Relaxed surfaces of BeS2Zn (Pmm2)

Miller indices refer to the conventional cell with roughly a = 3.6 Å, b = 7.3 Å, c = 10.3 Å. A slab's termination, or an adsorbate's site, needn't be the most stable one. Unless it was free, the lattice is the bulk crystal's, which may come from another functional.

A (100) slab (12 Be, 24 S and 12 Zn atoms), relaxed in r2SCAN with the first 16 atoms held:
48
Lattice="7.2485 0 0 0 10.3186 0 0 0 22.968" pbc="T T F"
S 1.93 1.174 10.581
S 5.318 1.174 10.581
Be 3.624 2.435 10.581
Zn 0 2.468 10.581
S 1.939 6.603 10.581
S 5.31 6.603 10.581
Zn 0 7.868 10.581
Be 3.624 7.862 10.581
Be 1.879 0.009 12.387
Be 5.369 0.009 12.387
S 3.624 3.611 12.387
S 0 3.89 12.387
Zn 1.906 5.167 12.387
Zn 5.343 5.167 12.387
S 3.624 9.059 12.387
S 0 9.296 12.387
S 1.963 6.582 6.765
S 5.285 6.582 6.765
S 1.958 1.123 6.99
S 5.291 1.123 6.99
Zn 0 7.559 7.26
Zn 0 2.149 7.361
Be 3.624 7.554 7.385
Be 3.624 2.136 7.489
Zn 1.895 5.243 8.649
Zn 5.354 5.243 8.649
S 0 3.94 8.738
S 0 9.281 8.741
Be 1.874 0.008 8.761
Be 5.374 0.008 8.761
S 3.624 3.678 8.834
S 3.624 9.045 8.82
S 1.906 1.213 14.123
S 5.342 1.213 14.123
Be 3.624 2.449 14.195
Be 3.624 7.87 14.235
Zn 0 2.543 14.324
S 1.918 6.605 14.251
S 5.33 6.605 14.251
Zn 0 7.922 14.304
Be 1.836 10.054 15.539
Be 5.412 10.054 15.539
Zn 1.84 4.82 15.645
Zn 5.409 4.82 15.645
S 3.624 9.099 15.944
S 3.624 3.523 15.981
S 0 9.322 16.148
S 0 3.755 16.299

A (124) slab (24 Be, 48 S and 24 Zn atoms), relaxed in r2SCAN with the first 32 atoms held:
96
Lattice="10.2325 0 0 -0.037 14.5319 0 0 0 23.3925" pbc="T T F"
S 6.316 7.318 10.644
S 6.391 10.791 10.603
Zn 0 9.079 10.706
Be 5.116 9.056 10.684
Zn 10.157 12.844 10.743
S 1.212 0.249 10.83
S 1.293 3.731 10.807
Be 0.057 5.499 10.825
Be 5.078 5.566 10.758
S 1.367 7.201 10.763
S 1.274 10.99 10.799
Zn 5.173 12.75 10.837
Be 0.018 1.98 10.872
Zn 5.135 1.984 10.876
S 6.508 0.123 10.957
S 6.409 3.899 10.973
S 3.842 8.99 12.419
S 3.767 5.517 12.461
Be 2.567 7.255 12.5
Zn 7.684 7.278 12.523
S 8.977 1.93 12.623
Be 7.74 3.698 12.642
Be 2.529 3.764 12.574
S 9.051 5.4 12.579
S 8.958 9.188 12.616
Zn 7.608 11.042 12.56
S 8.859 12.979 12.647
Zn 2.586 0.183 12.693
Be 7.702 0.179 12.688
Zn 2.625 10.949 12.654
S 3.86 2.098 12.79
S 3.922 12.853 12.774
S 6.532 0.136 6.888
S 1.118 14.36 6.948
S 6.418 3.955 7.028
S 1.091 10.918 7.013
S 1.539 3.737 7.141
S 6.448 10.707 7.086
S 6.405 7.284 7.222
S 1.459 7.55 7.222
Zn 5.506 12.722 7.423
Zn 0.37 1.855 7.525
Zn 5.421 1.998 7.458
Be 0.173 12.65 7.527
Zn 0.413 5.614 7.602
Be 5.46 9.022 7.647
Be 0.283 9.163 7.605
Be 5.409 5.576 7.67
Zn 2.46 0.097 8.843
S 8.859 9.091 8.832
Be 7.624 10.817 8.82
Zn 2.529 10.914 8.823
S 8.832 12.6 8.831
Zn 7.677 0.081 8.908
Be 7.636 7.333 8.927
S 3.825 12.815 8.943
S 3.758 2.023 8.996
Be 2.557 3.758 8.98
Zn 7.643 3.825 8.986
S 3.833 5.515 9.009
Be 2.609 7.311 8.971
S 3.887 9.019 8.97
S 9.017 1.958 9.14
S 8.984 5.693 9.139
S 1.29 7.201 14.234
S 1.236 3.713 14.262
Be 0.037 5.449 14.347
S 6.418 0.147 14.406
Be 10.225 1.974 14.42
S 6.499 3.626 14.396
S 6.366 7.36 14.446
Be 5.197 1.911 14.494
Zn 5.051 5.47 14.471
Zn 4.998 9.222 14.479
S 6.275 11.149 14.454
Be 5.119 12.909 14.525
S 1.288 0.282 14.611
Zn 0.004 9.123 14.584
S 1.297 11.05 14.581
Zn 10.151 12.929 14.631
Be 8.095 3.67 15.676
Be 2.971 0.134 15.784
Be 7.967 0.211 15.772
Zn 2.879 3.65 15.844
Be 2.886 11.124 15.841
Zn 8.07 7.282 15.922
Zn 2.841 7.387 15.9
Zn 7.935 11.075 16.013
S 9 1.934 16.128
S 9.164 5.334 16.129
S 4.053 1.774 16.25
S 3.844 12.893 16.197
S 3.749 9.386 16.422
S 3.923 5.517 16.503
S 8.818 13.084 16.519
S 9.044 9.191 16.573

A (010) slab (8 Be, 16 S and 8 Zn atoms), relaxed in r2SCAN with the first 16 atoms held:
32
Lattice="3.6112 0 0 0 10.3186 0 0 0 26.5578" pbc="T T F"
S 0 3.715 10.4
Zn 1.806 5.152 10.433
S 0 9.145 10.409
Be 1.806 10.309 10.46
S 1.806 1.023 12.339
Zn 0 2.45 12.339
S 1.806 6.429 12.339
Zn 0 7.851 12.339
Zn 1.806 5.152 14.245
Be 1.806 10.309 14.219
S 0 3.715 14.278
S 0 9.145 14.27
S 1.806 1.259 15.964
Be 0 2.457 15.964
S 1.806 6.708 15.964
Be 0 7.883 15.964
S 0 3.595 6.888
S 0 9.164 6.96
Zn 1.806 4.824 7.342
Be 1.806 10.054 7.43
S 1.806 6.696 8.642
Be 0 7.901 8.635
Be 0 2.486 8.658
S 1.806 1.289 8.774
S 0 3.778 17.636
S 0 9.13 17.644
Be 1.806 10.305 17.737
Zn 1.806 5.235 17.831
Zn 0 2.111 19.147
Zn 0 7.513 19.24
S 1.806 0.909 19.616
S 1.806 6.358 19.852

A (100) slab (24 Be, 48 S and 24 Zn atoms), relaxed in r2SCAN:
96
Lattice="7.2485 0 0 0 20.6372 0 0 0 24.7736" pbc="T T F"
S 1.97 6.726 6.821
S 5.279 6.726 6.821
S 1.97 1.24 6.904
S 5.278 1.24 6.904
Zn 0 2.163 7.333
Zn 0 7.617 7.35
Be 3.624 2.202 7.451
Be 3.624 7.647 7.468
S 0 14.031 8.458
S 0 19.605 8.475
Zn 1.897 5.262 8.644
Zn 5.351 5.262 8.644
Be 1.872 20.583 8.584
Be 5.377 20.583 8.584
S 0 4.014 8.717
S 3.624 19.411 8.705
S 3.624 3.755 8.827
S 0 9.437 8.767
S 3.624 13.795 8.81
S 3.624 9.193 8.875
Zn 1.843 15.131 9.098
Zn 5.405 15.131 9.098
Be 1.845 10.158 9.357
Be 5.404 10.158 9.357
Be 3.624 18.235 10.349
Zn 0 18.281 10.251
S 1.918 16.944 10.442
S 5.331 16.944 10.442
S 1.918 1.261 10.499
S 5.33 1.261 10.499
Zn 0 12.908 10.47
Be 3.624 2.494 10.593
Zn 0 2.553 10.578
S 1.935 6.667 10.582
S 5.313 6.667 10.582
Be 3.624 12.83 10.646
Zn 0 7.893 10.781
Be 3.624 7.871 10.81
S 1.907 11.555 10.769
S 5.342 11.555 10.769
Be 1.863 0.051 12.178
Be 5.386 0.051 12.178
S 0 19.622 12.223
S 0 14.283 12.342
Zn 1.894 15.583 12.325
Zn 5.354 15.583 12.325
S 3.624 19.406 12.258
S 3.624 3.71 12.367
S 0 3.965 12.431
Zn 1.894 5.265 12.449
Zn 5.354 5.265 12.449
S 3.624 14.028 12.406
S 3.624 9.087 12.515
S 0 9.303 12.55
Be 1.863 10.37 12.596
Be 5.386 10.37 12.596
S 1.907 1.236 14.004
S 5.342 1.236 14.004
Zn 0 18.212 13.993
Be 3.624 18.189 13.963
Be 3.624 2.511 14.128
Be 3.624 12.812 14.181
Zn 0 12.872 14.196
S 1.935 16.985 14.191
S 5.313 16.985 14.191
Zn 0 2.59 14.304
S 1.918 6.625 14.331
S 5.331 6.625 14.331
S 1.918 11.58 14.275
S 5.33 11.58 14.275
Be 3.624 7.916 14.425
Zn 0 7.963 14.523
Be 1.845 20.476 15.417
Be 5.404 20.476 15.417
Zn 1.843 4.813 15.676
Zn 5.405 4.813 15.676
S 3.624 14.074 15.947
S 3.624 19.512 15.898
S 3.624 3.477 15.963
S 0 19.756 16.007
S 3.624 9.093 16.069
S 0 14.332 16.057
Zn 1.897 15.581 16.13
Zn 5.351 15.581 16.13
Be 1.872 10.264 16.19
Be 5.377 10.264 16.19
S 0 3.713 16.316
S 0 9.286 16.299
Be 3.624 12.52 17.323
Be 3.624 17.966 17.306
Zn 0 12.481 17.441
Zn 0 17.935 17.423
S 1.97 11.559 17.869
S 5.278 11.559 17.869
S 1.97 17.044 17.952
S 5.279 17.044 17.952
